Relaxed structures: Pnma CsPbBr3(010) on Fd-3m Si(110)

2 cells of CsPbBr3(010) on 6 of Si(110), with [001] along [1-10]; the film is strained by −3.2% and −3.4% in the plane and +2.2% along its normal. The learned potential PET-MAD placed the film on the substrate, for up to three pairs of terminations. DFT then relaxed up to 6 Å on each side of the interface, with the rest of the substrate held and the rest of the film rigid, and the same atoms of each slab alone.

The interface (48 Br, 16 Cs, 12 H, 16 Pb and 144 Si atoms), relaxed in r2SCAN+rVV10:
236
Lattice="7.6806 0 0 0 16.293 0 0 0 60.48" pbc="T T F"
H 0.008 2.223 6.929
H 3.848 2.223 6.929
H 1.932 4.58 6.929
H 5.772 4.58 6.929
H 0.008 7.654 6.929
H 3.848 7.654 6.929
H 1.932 10.011 6.929
H 5.772 10.011 6.929
H 0.008 13.085 6.929
H 3.848 13.085 6.929
H 1.932 15.443 6.929
H 5.772 15.443 6.929
Si 1.927 0.02 8.145
Si 5.768 0.02 8.145
Si 0.008 1.355 8.146
Si 3.849 1.355 8.146
Si 1.927 5.451 8.145
Si 5.768 5.451 8.145
Si 0.008 6.786 8.146
Si 3.849 6.786 8.146
Si 1.927 10.882 8.145
Si 5.768 10.882 8.145
Si 0.008 12.217 8.146
Si 3.849 12.217 8.146
Si 0.006 2.723 10.046
Si 3.846 2.723 10.046
Si 1.927 4.077 10.044
Si 5.767 4.077 10.044
Si 0.006 8.154 10.046
Si 3.846 8.154 10.046
Si 1.927 9.508 10.044
Si 5.767 9.508 10.044
Si 0.006 13.585 10.046
Si 3.846 13.585 10.046
Si 1.927 14.939 10.044
Si 5.767 14.939 10.044
Si 1.922 0.004 11.959
Si 5.763 0.004 11.959
Si 0.004 1.359 11.958
Si 3.844 1.359 11.958
Si 1.922 5.435 11.959
Si 5.763 5.435 11.959
Si 0.004 6.79 11.958
Si 3.844 6.79 11.958
Si 1.922 10.866 11.959
Si 5.763 10.866 11.959
Si 0.004 12.221 11.958
Si 3.844 12.221 11.958
Si 0 2.716 13.873
Si 3.84 2.716 13.873
Si 1.92 4.073 13.873
Si 5.76 4.073 13.873
Si 0 8.146 13.873
Si 3.84 8.146 13.873
Si 1.92 9.504 13.873
Si 5.76 9.504 13.873
Si 0 13.578 13.873
Si 3.84 13.578 13.873
Si 1.92 14.935 13.873
Si 5.76 14.935 13.873
Si 1.92 0 15.793
Si 5.76 0 15.793
Si 0 1.358 15.793
Si 3.84 1.358 15.793
Si 1.92 5.431 15.793
Si 5.76 5.431 15.793
Si 0 6.789 15.793
Si 3.84 6.789 15.793
Si 1.92 10.862 15.793
Si 5.76 10.862 15.793
Si 0 12.22 15.793
Si 3.84 12.22 15.793
Si 0 2.716 17.713
Si 3.84 2.716 17.713
Si 1.92 4.073 17.713
Si 5.76 4.073 17.713
Si 0 8.146 17.713
Si 3.84 8.146 17.713
Si 1.92 9.504 17.713
Si 5.76 9.504 17.713
Si 0 13.578 17.713
Si 3.84 13.578 17.713
Si 1.92 14.935 17.713
Si 5.76 14.935 17.713
Si 1.92 0 19.633
Si 5.76 0 19.633
Si 0 1.358 19.633
Si 3.84 1.358 19.633
Si 1.92 5.431 19.633
Si 5.76 5.431 19.633
Si 0 6.789 19.633
Si 3.84 6.789 19.633
Si 1.92 10.862 19.633
Si 5.76 10.862 19.633
Si 0 12.22 19.633
Si 3.84 12.22 19.633
Si 0 2.716 21.553
Si 3.84 2.716 21.553
Si 1.92 4.073 21.553
Si 5.76 4.073 21.553
Si 0 8.146 21.553
Si 3.84 8.146 21.553
Si 1.92 9.504 21.553
Si 5.76 9.504 21.553
Si 0 13.578 21.553
Si 3.84 13.578 21.553
Si 1.92 14.935 21.553
Si 5.76 14.935 21.553
Si 1.92 0 23.473
Si 5.76 0 23.473
Si 0 1.358 23.473
Si 3.84 1.358 23.473
Si 1.92 5.431 23.473
Si 5.76 5.431 23.473
Si 0 6.789 23.473
Si 3.84 6.789 23.473
Si 1.92 10.862 23.473
Si 5.76 10.862 23.473
Si 0 12.22 23.473
Si 3.84 12.22 23.473
Si 1.908 9.469 25.331
Si 3.851 2.706 25.445
Si 7.676 2.707 25.429
Si 5.761 4.103 25.424
Si 0.008 8.11 25.43
Si 3.818 8.123 25.415
Si 5.758 9.461 25.372
Si 3.853 13.601 25.353
Si 7.675 13.608 25.352
Si 1.93 14.933 25.373
Si 5.762 14.945 25.412
Si 1.919 4.087 25.474
Si 1.954 0.031 27.246
Si 1.893 10.852 27.179
Si 5.751 10.9 27.213
Si 0.007 12.222 27.219
Si 3.805 12.198 27.219
Si 5.763 5.585 27.282
Si 3.903 1.335 27.413
Si 7.669 1.303 27.362
Si 3.765 6.813 27.396
Si 5.777 16.197 27.414
Si 1.887 5.383 27.482
Si 0.038 6.872 27.463
Si 5.777 3.988 28.944
Si 5.787 9.529 29.096
Si 1.924 14.843 29.066
Si 3.723 8.408 29.157
Si 1.813 9.75 29.206
Si 0.108 13.39 29.233
Si 3.784 13.453 29.17
Si 7.67 2.65 29.256
Si 3.894 2.658 29.345
Si 5.801 14.614 29.255
Si 1.926 3.999 29.428
Si 0.028 8.223 29.437
Pb 1.934 11.926 30.908
Br 1.915 16.118 30.924
Br 6.058 5.104 31.013
Br 5.615 10.904 30.969
Br 3.566 7.544 31.3
Br 5.763 15.392 31.449
Pb 6.079 2.035 31.515
Pb 2.79 4.39 32.154
Pb 6.879 8.144 32.294
Br 1.155 2.296 33.067
Br 1.112 10.121 33.099
Br 0.833 6.104 33.381
Br 6.362 0.232 35.353
Br 3.452 4.443 35.436
Br 6.288 8.552 35.398
Br 3.184 12.598 35.394
Cs 2.728 16.143 35.444
Cs 6.799 12.184 35.483
Cs 2.814 8.039 35.599
Cs 6.91 3.783 35.655
Br 1.529 1.959 37.983
Br 0.418 6.023 37.992
Br 1.529 10.105 37.983
Br 0.418 14.169 37.992
Pb 6.738 0.448 38.396
Pb 2.895 4.519 38.396
Pb 6.738 8.594 38.396
Pb 2.895 12.666 38.396
Br 5.371 3.01 38.802
Br 4.255 7.095 38.793
Br 5.371 11.157 38.802
Br 4.255 15.241 38.793
Br 7.17 0.463 41.398
Cs 3.078 1.02 41.399
Br 2.46 4.537 41.4
Cs 6.549 5.095 41.399
Br 7.17 8.61 41.398
Cs 3.078 9.167 41.399
Br 2.46 12.684 41.4
Cs 6.549 13.241 41.399
Br 5.375 3.009 44.001
Br 4.259 7.087 43.998
Br 5.375 11.155 44.001
Br 4.259 15.233 43.998
Pb 6.739 0.443 44.407
Pb 2.897 4.515 44.406
Pb 6.739 8.59 44.407
Pb 2.897 12.661 44.406
Br 1.53 1.954 44.81
Br 0.421 6.018 44.811
Br 1.53 10.101 44.81
Br 0.421 14.165 44.811
Br 6.302 0.426 47.406
Cs 6.92 3.943 47.41
Br 3.334 4.5 47.408
Cs 2.713 8.015 47.408
Br 6.302 8.572 47.406
Cs 6.92 12.09 47.41
Br 3.334 12.646 47.408
Cs 2.713 16.161 47.408
Br 1.6 1.958 50.06
Br 0.339 6.03 50.068
Br 1.6 10.104 50.06
Br 0.339 14.176 50.068
Pb 6.755 0.522 50.492
Pb 2.87 4.593 50.488
Pb 6.755 8.669 50.492
Pb 2.87 12.739 50.488
Br 5.397 3.105 50.81
Br 4.226 7.18 50.795
Br 5.397 11.251 50.81
Br 4.226 15.327 50.795
Cs 2.996 1.085 53.312
Cs 6.636 5.157 53.322
Cs 2.996 9.232 53.312
Cs 6.636 13.304 53.322
Br 7.005 0.588 53.471
Br 2.612 4.667 53.465
Br 7.005 8.734 53.471
Br 2.612 12.814 53.465

The strained slab of Pnma CsPbBr3(010) alone (48 Br, 16 Cs and 16 Pb atoms), relaxed in r2SCAN+rVV10:
80
Lattice="7.6806 0 0 0 16.293 0 0 0 34.56" pbc="T T F"
Br 5.531 2.997 6.609
Br 4.128 7.062 6.599
Br 5.52 11.133 6.605
Br 4.134 15.21 6.612
Pb 6.665 0.295 6.946
Pb 2.989 4.359 6.946
Pb 6.662 8.435 6.937
Pb 2.988 12.511 6.937
Br 1.453 1.901 7.508
Br 0.526 5.977 7.482
Br 1.445 10.05 7.47
Br 0.524 14.125 7.487
Br 6.254 0.27 9.83
Br 3.407 4.359 9.828
Br 6.264 8.413 9.825
Br 3.395 12.471 9.824
Cs 6.987 3.796 9.894
Cs 2.682 7.882 9.883
Cs 6.974 11.941 9.889
Cs 2.674 15.996 9.899
Br 1.542 1.88 12.473
Br 0.431 5.944 12.482
Br 1.542 10.026 12.473
Br 0.431 14.09 12.482
Pb 6.751 0.369 12.886
Pb 2.908 4.44 12.886
Pb 6.751 8.515 12.886
Pb 2.908 12.587 12.886
Br 5.384 2.932 13.292
Br 4.268 7.016 13.283
Br 5.384 11.078 13.292
Br 4.268 15.162 13.283
Br 7.183 0.385 15.889
Cs 3.091 0.941 15.889
Br 2.473 4.458 15.89
Cs 6.562 5.016 15.889
Br 7.183 8.531 15.889
Cs 3.091 9.088 15.889
Br 2.473 12.605 15.89
Cs 6.562 13.163 15.889
Br 5.388 2.93 18.491
Br 4.272 7.008 18.488
Br 5.388 11.076 18.491
Br 4.272 15.154 18.488
Pb 6.752 0.364 18.897
Pb 2.91 4.436 18.896
Pb 6.752 8.511 18.897
Pb 2.91 12.582 18.896
Br 1.543 1.876 19.3
Br 0.434 5.939 19.301
Br 1.543 10.022 19.3
Br 0.434 14.086 19.301
Br 6.315 0.347 21.896
Cs 6.933 3.864 21.9
Br 3.347 4.421 21.898
Cs 2.726 7.936 21.898
Br 6.315 8.493 21.896
Cs 6.933 12.011 21.9
Br 3.347 12.568 21.898
Cs 2.726 16.082 21.898
Br 1.613 1.879 24.55
Br 1.613 10.026 24.55
Br 0.352 5.951 24.558
Br 0.352 14.097 24.558
Pb 6.768 0.443 24.982
Pb 2.883 4.514 24.978
Pb 6.768 8.59 24.982
Pb 2.883 12.66 24.978
Br 5.41 3.026 25.3
Br 4.239 7.101 25.285
Br 5.41 11.173 25.3
Br 4.239 15.248 25.285
Cs 3.009 1.006 27.802
Cs 6.649 5.079 27.812
Cs 3.009 9.153 27.802
Cs 6.649 13.225 27.812
Br 7.018 0.509 27.961
Br 2.625 4.589 27.955
Br 7.018 8.655 27.961
Br 2.625 12.735 27.955

The interface (48 Br, 16 Cs, 12 H, 16 Pb and 144 Si atoms), relaxed in r2SCAN+rVV10:
236
Lattice="7.6806 0 0 0 16.293 0 0 0 60.48" pbc="T T F"
H 0.008 2.223 6.695
H 3.848 2.223 6.695
H 1.932 4.58 6.695
H 5.772 4.58 6.695
H 0.008 7.654 6.695
H 3.848 7.654 6.695
H 1.932 10.011 6.695
H 5.772 10.011 6.695
H 0.008 13.085 6.695
H 3.848 13.085 6.695
H 1.932 15.443 6.695
H 5.772 15.443 6.695
Si 1.927 0.02 7.911
Si 5.768 0.02 7.911
Si 0.008 1.355 7.912
Si 3.849 1.355 7.912
Si 1.927 5.451 7.911
Si 5.768 5.451 7.911
Si 0.008 6.786 7.912
Si 3.849 6.786 7.912
Si 1.927 10.882 7.911
Si 5.768 10.882 7.911
Si 0.008 12.217 7.912
Si 3.849 12.217 7.912
Si 0.006 2.723 9.811
Si 3.846 2.723 9.811
Si 1.927 4.077 9.81
Si 5.767 4.077 9.81
Si 0.006 8.154 9.811
Si 3.846 8.154 9.811
Si 1.927 9.508 9.81
Si 5.767 9.508 9.81
Si 0.006 13.585 9.811
Si 3.846 13.585 9.811
Si 1.927 14.939 9.81
Si 5.767 14.939 9.81
Si 1.922 0.004 11.725
Si 5.763 0.004 11.725
Si 0.004 1.359 11.723
Si 3.844 1.359 11.723
Si 1.922 5.435 11.725
Si 5.763 5.435 11.725
Si 0.004 6.79 11.723
Si 3.844 6.79 11.723
Si 1.922 10.866 11.725
Si 5.763 10.866 11.725
Si 0.004 12.221 11.723
Si 3.844 12.221 11.723
Si 0 2.716 13.638
Si 3.84 2.716 13.638
Si 1.92 4.073 13.638
Si 5.76 4.073 13.638
Si 0 8.146 13.638
Si 3.84 8.146 13.638
Si 1.92 9.504 13.638
Si 5.76 9.504 13.638
Si 0 13.578 13.638
Si 3.84 13.578 13.638
Si 1.92 14.935 13.638
Si 5.76 14.935 13.638
Si 1.92 0 15.558
Si 5.76 0 15.558
Si 0 1.358 15.558
Si 3.84 1.358 15.558
Si 1.92 5.431 15.558
Si 5.76 5.431 15.558
Si 0 6.789 15.558
Si 3.84 6.789 15.558
Si 1.92 10.862 15.558
Si 5.76 10.862 15.558
Si 0 12.22 15.558
Si 3.84 12.22 15.558
Si 0 2.716 17.478
Si 3.84 2.716 17.478
Si 1.92 4.073 17.478
Si 5.76 4.073 17.478
Si 0 8.146 17.478
Si 3.84 8.146 17.478
Si 1.92 9.504 17.478
Si 5.76 9.504 17.478
Si 0 13.578 17.478
Si 3.84 13.578 17.478
Si 1.92 14.935 17.478
Si 5.76 14.935 17.478
Si 1.92 0 19.399
Si 5.76 0 19.399
Si 0 1.358 19.399
Si 3.84 1.358 19.399
Si 1.92 5.431 19.399
Si 5.76 5.431 19.399
Si 0 6.789 19.399
Si 3.84 6.789 19.399
Si 1.92 10.862 19.399
Si 5.76 10.862 19.399
Si 0 12.22 19.399
Si 3.84 12.22 19.399
Si 0 2.716 21.319
Si 3.84 2.716 21.319
Si 1.92 4.073 21.319
Si 5.76 4.073 21.319
Si 0 8.146 21.319
Si 3.84 8.146 21.319
Si 1.92 9.504 21.319
Si 5.76 9.504 21.319
Si 0 13.578 21.319
Si 3.84 13.578 21.319
Si 1.92 14.935 21.319
Si 5.76 14.935 21.319
Si 1.92 0 23.239
Si 5.76 0 23.239
Si 0 1.358 23.239
Si 3.84 1.358 23.239
Si 1.92 5.431 23.239
Si 5.76 5.431 23.239
Si 0 6.789 23.239
Si 3.84 6.789 23.239
Si 1.92 10.862 23.239
Si 5.76 10.862 23.239
Si 0 12.22 23.239
Si 3.84 12.22 23.239
Si 1.922 14.931 25.15
Si 3.84 2.738 25.159
Si 7.676 2.731 25.166
Si 1.917 4.101 25.184
Si 5.759 4.102 25.179
Si 3.848 8.126 25.178
Si 7.677 8.128 25.177
Si 1.925 9.486 25.157
Si 5.762 9.5 25.162
Si 0.01 13.563 25.178
Si 3.84 13.566 25.182
Si 5.765 14.919 25.165
Si 3.831 1.326 27.078
Si 7.679 1.317 27.087
Si 5.755 5.418 27.133
Si 1.914 5.455 27.116
Si 3.845 6.805 27.134
Si 7.667 6.806 27.129
Si 1.941 10.911 27.066
Si 5.77 10.935 27.06
Si 0.013 12.251 27.132
Si 1.922 16.283 27.073
Si 5.752 16.291 27.119
Si 3.855 12.272 27.154
Si 7.63 3.127 28.518
Si 3.828 3.151 28.485
Si 1.968 9.091 28.471
Si 5.798 9.134 28.486
Si 5.757 14.461 28.555
Si 1.933 14.788 28.856
Si 1.886 4.26 29.154
Si 5.728 4.277 29.236
Si 0.03 8.002 29.184
Si 3.892 7.987 29.201
Si 0.046 13.402 29.193
Si 3.81 13.393 29.257
Br 1.885 16.188 30.762
Cs 2.563 10.494 32.176
Cs 6.145 6.554 32.393
Br 6.548 11.033 32.377
Br 6.486 2.881 32.481
Br 2.17 6.879 32.511
Cs 6.241 14.707 32.462
Cs 2.482 3.076 32.636
Br 3.729 12.844 34.547
Br 4.886 0.422 35.044
Br 4.987 8.552 35.084
Pb 6.194 11.181 35.236
Pb 6.249 3.045 35.392
Br 3.836 4.667 35.359
Pb 2.37 7.217 35.379
Br 1.128 9.923 35.622
Pb 2.436 15.27 35.604
Br 1.131 1.576 35.747
Br 7.627 5.599 35.789
Br 7.565 13.829 35.774
Br 5.787 3.101 38.452
Cs 2.196 3.659 38.451
Br 2.817 7.174 38.451
Cs 6.406 7.731 38.451
Br 5.787 11.248 38.452
Cs 2.196 11.805 38.451
Br 2.817 15.32 38.451
Cs 6.406 15.877 38.451
Br 7.587 5.65 41.05
Br 7.587 13.797 41.05
Br 1.022 1.573 41.053
Br 1.022 9.719 41.053
Pb 6.225 3.079 41.458
Pb 2.386 7.154 41.459
Pb 6.225 11.225 41.458
Pb 2.386 15.3 41.459
Br 4.858 0.518 41.862
Br 3.748 4.582 41.863
Br 4.858 8.665 41.862
Br 3.748 12.729 41.863
Cs 2.567 2.507 44.462
Br 6.661 3.064 44.46
Cs 6.04 6.579 44.46
Br 1.949 7.136 44.458
Cs 2.567 10.653 44.462
Br 6.661 11.21 44.46
Cs 6.04 14.725 44.46
Br 1.949 15.283 44.458
Br 4.857 0.522 47.05
Br 3.746 4.587 47.06
Br 4.857 8.669 47.05
Br 3.746 12.733 47.06
Pb 6.222 3.083 47.463
Pb 2.385 7.158 47.463
Pb 6.222 11.229 47.463
Pb 2.385 15.304 47.463
Br 1.018 1.574 47.869
Br 7.582 5.658 47.86
Br 1.018 9.721 47.869
Br 7.582 13.805 47.86
Br 5.751 3.191 50.527
Cs 2.161 3.725 50.462
Br 2.861 7.268 50.527
Cs 6.456 7.798 50.461
Br 5.751 11.337 50.527
Cs 2.161 11.871 50.462
Br 2.861 15.414 50.527
Cs 6.456 15.945 50.461
Br 0.935 1.551 52.881
Br 7.678 5.625 52.878
Br 0.935 9.698 52.881
Br 7.678 13.771 52.878
Pb 6.143 3.162 53.416
Pb 2.469 7.24 53.415
Pb 6.143 11.309 53.416
Pb 2.469 15.386 53.415
Br 5.008 0.453 53.733
Br 3.61 4.532 53.734
Br 5.008 8.599 53.733
Br 3.61 12.678 53.734

The strained slab of Pnma CsPbBr3(010) alone (48 Br, 16 Cs and 16 Pb atoms), relaxed in r2SCAN+rVV10:
80
Lattice="7.6806 0 0 0 16.293 0 0 0 34.56" pbc="T T F"
Br 6.455 3.002 6.617
Br 2.147 7.047 6.617
Br 6.476 11.125 6.618
Br 2.15 15.231 6.616
Cs 2.458 2.546 6.792
Cs 6.152 6.609 6.798
Cs 2.488 10.647 6.802
Cs 6.16 14.737 6.798
Br 4.906 0.463 9.322
Br 3.719 4.542 9.33
Br 4.885 8.621 9.318
Br 3.722 12.693 9.312
Pb 6.233 3.056 9.61
Pb 2.376 7.126 9.614
Pb 6.235 11.205 9.612
Pb 2.384 15.283 9.607
Br 1.084 1.613 9.997
Br 7.529 5.683 10.005
Br 1.077 9.751 10.006
Br 7.543 13.824 10.008
Br 5.788 3.134 12.671
Cs 2.197 3.692 12.67
Br 2.818 7.207 12.669
Cs 6.406 7.764 12.67
Br 5.788 11.281 12.671
Cs 2.197 11.838 12.67
Br 2.818 15.353 12.669
Cs 6.406 15.91 12.67
Br 1.023 1.606 15.272
Br 7.588 5.684 15.268
Br 1.023 9.752 15.272
Br 7.588 13.83 15.268
Pb 6.225 3.112 15.677
Pb 2.386 7.187 15.678
Pb 6.225 11.258 15.677
Pb 2.386 15.333 15.678
Br 4.858 0.551 16.081
Br 3.749 4.615 16.082
Br 4.858 8.698 16.081
Br 3.749 12.762 16.082
Cs 2.568 2.54 18.681
Br 6.662 3.097 18.679
Cs 6.041 6.612 18.678
Br 1.949 7.169 18.677
Cs 2.568 10.687 18.681
Br 6.662 11.243 18.679
Cs 6.041 14.758 18.678
Br 1.949 15.316 18.677
Br 4.857 0.556 21.269
Br 3.746 4.62 21.278
Br 4.857 8.702 21.269
Br 3.746 12.766 21.278
Pb 6.223 3.116 21.682
Pb 2.386 7.191 21.682
Pb 6.223 11.263 21.682
Pb 2.386 15.337 21.682
Br 1.019 1.607 22.088
Br 7.583 5.691 22.079
Br 1.019 9.754 22.088
Br 7.583 13.838 22.079
Br 5.751 3.224 24.746
Cs 2.162 3.758 24.681
Br 2.861 7.301 24.746
Cs 6.456 7.832 24.68
Br 5.751 11.37 24.746
Cs 2.162 11.904 24.681
Br 2.861 15.447 24.746
Cs 6.456 15.978 24.68
Br 0.936 1.584 27.099
Br 7.679 5.658 27.097
Br 0.936 9.731 27.099
Br 7.679 13.804 27.097
Pb 6.143 3.196 27.635
Pb 2.469 7.273 27.634
Pb 6.143 11.342 27.635
Pb 2.469 15.419 27.634
Br 5.008 0.486 27.951
Br 3.61 4.565 27.952
Br 5.008 8.632 27.951
Br 3.61 12.711 27.952
